Relaxed structures: Fm-3m Cu(111) on Cmcm NbB(001)

8 cells of Cu(111) on 3 of NbB(001), with [12-3] along [310]; the film is strained by −0.2% and −2.2% in the plane and +0.8% along its normal. The learned potential PET-MAD placed the film on the substrate, for up to three pairs of terminations. DFT then relaxed up to 6 Å on each side of the interface, with the rest of the substrate held and the rest of the film rigid, and the same atoms of each slab alone.

The interface (B24Cu48Nb24), relaxed in r2SCAN+rVV10:
96
Lattice="4.9383 4.3624 0 -4.9383 4.3624 0 0 0 38.4" pbc="T T F"
Nb 0.001 1.194 7.499
Nb -1.646 5.556 7.499
Nb 1.647 5.556 7.499
B -3.291 3.954 7.58
B 0.001 3.954 7.58
B 3.293 3.954 7.58
Nb -1.646 3.082 9.005
Nb 1.647 3.082 9.005
Nb 0 7.444 9.005
B -3.293 4.902 9.076
B -0.001 4.902 9.076
B 3.292 4.902 9.076
Nb 0 1.273 10.627
B -3.293 3.857 10.644
B -0.001 3.857 10.644
B 3.292 3.857 10.644
Nb -1.646 5.636 10.627
Nb 1.646 5.636 10.627
Nb -1.646 3.094 12.219
Nb 1.646 3.094 12.219
B -3.292 4.875 12.219
B 0 4.875 12.219
B 3.292 4.875 12.219
Nb 0 7.457 12.219
Nb 0.001 1.27 13.799
B -3.292 3.863 13.795
B 0.001 3.866 13.798
B 3.291 3.866 13.798
Nb -1.648 5.632 13.8
Nb 1.646 5.632 13.805
Nb -1.645 3.108 15.38
Nb 1.646 3.114 15.39
B -3.293 4.873 15.371
B -0.005 4.886 15.378
B 3.297 4.886 15.378
Nb -0.002 7.47 15.38
Nb 0.023 1.29 16.975
B -3.293 3.841 16.96
B -0.016 3.849 16.963
B 3.307 3.849 16.964
Nb 1.646 5.635 16.994
Nb -1.67 5.652 16.975
Nb -1.649 3.063 18.488
Nb 1.645 3.208 18.542
B -3.294 4.797 18.486
B -0.076 4.858 18.469
B 3.368 4.857 18.471
Nb 0.002 7.423 18.488
Cu 0.24 1.194 19.852
Cu -1.896 5.556 19.856
Cu 0.459 5.476 20.444
Cu 2.821 5.482 20.442
Cu -3.298 3.514 20.627
Cu -0.732 3.368 20.802
Cu -0.929 7.735 20.796
Cu 1.638 3.043 21.014
Cu -0.794 1.754 22.607
Cu -0.869 6.117 22.602
Cu 1.638 6.168 22.584
Cu -2.058 3.956 22.739
Cu 0.395 8.318 22.737
Cu 0.418 4.021 22.836
Cu 2.858 4.02 22.835
Cu 1.637 1.68 22.855
Cu -2.063 2.508 24.753
Cu 0.395 2.532 24.806
Cu -3.301 4.67 24.837
Cu -0.849 4.726 24.807
Cu 1.638 4.74 24.842
Cu 4.124 4.725 24.807
Cu -2.058 6.894 24.806
Cu 0.4 6.871 24.751
Cu 0.403 1.099 26.868
Cu -3.301 3.281 26.868
Cu -0.832 3.281 26.868
Cu 1.637 3.281 26.868
Cu -2.066 5.462 26.868
Cu 0.403 5.462 26.868
Cu 2.872 5.462 26.868
Cu -0.832 7.643 26.868
Cu -0.836 1.833 28.915
Cu 1.634 1.833 28.915
Cu -4.539 4.014 28.915
Cu -2.07 4.014 28.915
Cu 0.399 4.014 28.915
Cu 2.868 4.014 28.915
Cu -0.836 6.196 28.915
Cu 1.634 6.196 28.915
Cu -2.069 2.575 30.961
Cu 0.4 2.575 30.961
Cu 2.869 2.575 30.961
Cu -3.304 4.756 30.961
Cu -0.834 4.756 30.961
Cu 1.635 4.756 30.961
Cu 4.104 4.756 30.961
Cu 0.4 6.938 30.961

The strained slab of Fm-3m Cu(111) alone (Cu48), relaxed in r2SCAN+rVV10:
48
Lattice="4.9383 4.3624 0 -4.9383 4.3624 0 0 0 24" pbc="T T F"
Cu 0.401 1.049 6.841
Cu -3.303 3.23 6.842
Cu -0.834 3.231 6.841
Cu 1.635 3.231 6.842
Cu -2.069 5.412 6.842
Cu 0.401 5.412 6.842
Cu 2.87 5.412 6.842
Cu -0.834 7.593 6.842
Cu -0.834 1.8 8.898
Cu 1.635 1.8 8.899
Cu -2.068 3.981 8.898
Cu 0.401 3.981 8.899
Cu 2.87 3.981 8.899
Cu -0.834 6.163 8.898
Cu 1.635 6.162 8.899
Cu 0.401 8.344 8.898
Cu -2.068 2.553 10.958
Cu 0.401 2.553 10.958
Cu 2.87 2.553 10.958
Cu -3.303 4.734 10.958
Cu -0.833 4.734 10.958
Cu 1.636 4.734 10.958
Cu 4.105 4.734 10.958
Cu 0.401 6.915 10.958
Cu 0.401 1.12 13.024
Cu -3.303 3.301 13.024
Cu -0.834 3.301 13.024
Cu 1.636 3.301 13.024
Cu -2.068 5.482 13.024
Cu 0.401 5.482 13.024
Cu 2.87 5.482 13.024
Cu -0.834 7.663 13.024
Cu -0.837 1.854 15.071
Cu 1.632 1.854 15.071
Cu -4.541 4.035 15.071
Cu -2.072 4.035 15.071
Cu 0.397 4.035 15.071
Cu 2.866 4.035 15.071
Cu -0.837 6.216 15.071
Cu 1.632 6.216 15.071
Cu -2.071 2.596 17.117
Cu 0.398 2.596 17.117
Cu 2.867 2.596 17.117
Cu -3.305 4.777 17.117
Cu -0.836 4.777 17.117
Cu 1.633 4.777 17.117
Cu 4.102 4.777 17.117
Cu 0.398 6.958 17.117
